Relaxed point defects in Cu4WCa3O8 (R-3m)

Each is one defect in a periodic cell, named by the atoms that it adds and removes. Nearby atoms may have rearranged, and its site needn't be the most stable one. Unless it was free, the lattice is the bulk crystal's, which may come from another functional.

One interstitial O atom (Ca24Cu32O65W8, charge -2), loosely relaxed in r2SCAN:
129
Lattice="-6.8466 -11.8587 0 -13.6932 0 0 -6.8466 -3.9529 -11.3065" pbc="T T T"
O -19.144 -12.668 -9.572
O -15.09 -12.668 -9.571
O -20.542 -10.243 -9.567
O -13.695 -10.244 -9.568
O -11.713 -6.769 -9.585
O -8.829 -6.77 -9.583
O -18.517 -6.741 -9.57
O -15.719 -6.743 -9.572
O -10.272 -4.27 -9.583
O -21.953 -12.676 -9.544
O -12.28 -12.676 -9.545
O -17.115 -9.879 -9.519
O -10.268 -9.902 -9.507
O -17.117 -4.301 -9.545
O -13.715 -3.946 -9.513
O -6.825 -3.948 -9.512
W -10.271 -5.934 -8.559
W -20.538 -11.86 -8.502
Ca -17.116 -11.858 -8.522
W -13.695 -11.86 -8.502
Ca -10.269 -11.859 -8.467
Ca -18.83 -8.895 -8.509
Ca -15.403 -8.895 -8.505
Ca -11.978 -8.886 -8.493
Ca -8.563 -8.886 -8.486
W -17.117 -5.936 -8.504
Ca -13.683 -5.933 -8.501
Ca -6.857 -5.933 -8.498
Ca -15.404 -2.969 -8.465
Ca -11.981 -2.979 -8.501
Ca -8.56 -2.979 -8.504
Ca -5.134 -2.969 -8.465
O -23.963 -13.835 -7.455
O -17.116 -13.825 -7.502
O -19.127 -11.047 -7.452
O -20.528 -7.91 -7.464
O -13.702 -7.909 -7.465
O -10.273 -7.535 -7.515
O -11.663 -5.132 -7.52
O -8.882 -5.133 -7.519
O -20.529 -13.47 -7.436
O -13.701 -13.471 -7.437
O -21.924 -11.052 -7.43
O -12.306 -11.05 -7.434
O -15.103 -11.049 -7.45
O -17.116 -7.562 -7.45
O -18.511 -5.139 -7.434
O -15.718 -5.14 -7.437
Cu -20.546 -13.818 -5.656
Cu -17.112 -13.797 -5.707
Cu -13.688 -13.82 -5.657
Cu -10.268 -13.83 -5.655
Cu -22.24 -10.894 -5.652
Cu -18.825 -10.871 -5.676
Cu -15.409 -10.874 -5.676
Cu -11.993 -10.89 -5.654
Cu -20.496 -7.902 -5.664
Cu -17.121 -7.908 -5.673
Cu -13.727 -7.901 -5.665
Cu -10.295 -7.737 -5.709
Cu -11.848 -5.053 -5.713
Cu -18.813 -4.956 -5.655
Cu -15.42 -4.955 -5.657
Cu -8.7 -5.038 -5.713
O -10.269 -5.935 -4.685
O -10.277 -8.503 -4.034
O -12.498 -4.652 -4.036
O -8.046 -4.648 -4.036
O -11.709 -10.762 -3.87
O -8.832 -10.76 -3.871
O -18.52 -10.692 -3.902
O -15.716 -10.692 -3.905
O -17.118 -8.263 -3.9
O -13.691 -7.901 -3.869
O -6.846 -7.902 -3.868
O -15.169 -4.763 -3.874
O -5.373 -4.764 -3.875
O -13.731 -2.273 -3.873
O -6.81 -2.274 -3.874
O -10.269 -1.979 -3.907
O -3.422 -1.977 -3.865
Ca -11.877 -6.856 -3.088
Ca -8.664 -6.858 -3.097
Ca -10.271 -4.073 -3.11
W -13.706 -3.948 -2.85
W -17.116 -9.884 -2.847
Ca -13.676 -9.876 -2.837
W -10.27 -9.901 -2.846
Ca -6.862 -9.875 -2.835
Ca -15.39 -6.907 -2.832
Ca -5.149 -6.907 -2.83
Ca -3.423 -3.954 -2.818
W -6.834 -3.949 -2.849
Ca -11.978 -1.012 -2.842
Ca -8.56 -1.012 -2.842
Ca -5.135 -0.994 -2.81
Ca -1.712 -0.993 -2.807
O -20.506 -11.845 -1.797
O -13.727 -11.844 -1.799
O -10.271 -11.551 -1.802
O -17.114 -11.505 -1.789
O -18.515 -9.076 -1.784
O -15.714 -9.076 -1.787
O -11.659 -9.043 -1.81
O -8.881 -9.041 -1.813
O -17.116 -5.961 -1.793
O -10.267 -5.923 -1.799
O -13.657 -5.578 -1.81
O -6.882 -5.578 -1.811
O -12.266 -3.175 -1.816
O -8.271 -3.173 -1.814
O -15.131 -3.129 -1.803
O -5.406 -3.128 -1.806
Cu -17.116 -11.851 -0.013
Cu -20.488 -11.834 -0.004
Cu -13.746 -11.832 -0.005
Cu -10.28 -11.843 -0.034
Cu -18.816 -8.901 -0.011
Cu -15.415 -8.902 -0.011
Cu -11.948 -8.86 -0.035
Cu -8.592 -8.858 -0.037
Cu -17.114 -5.982 0
Cu -13.643 -5.917 -0.033
Cu -10.265 -5.922 -0.013
Cu -6.901 -5.916 -0.034
Cu -15.396 -2.993 -0.035
Cu -11.97 -3.02 -0.036
Cu -8.571 -3.021 -0.036
Cu -5.15 -2.989 -0.037
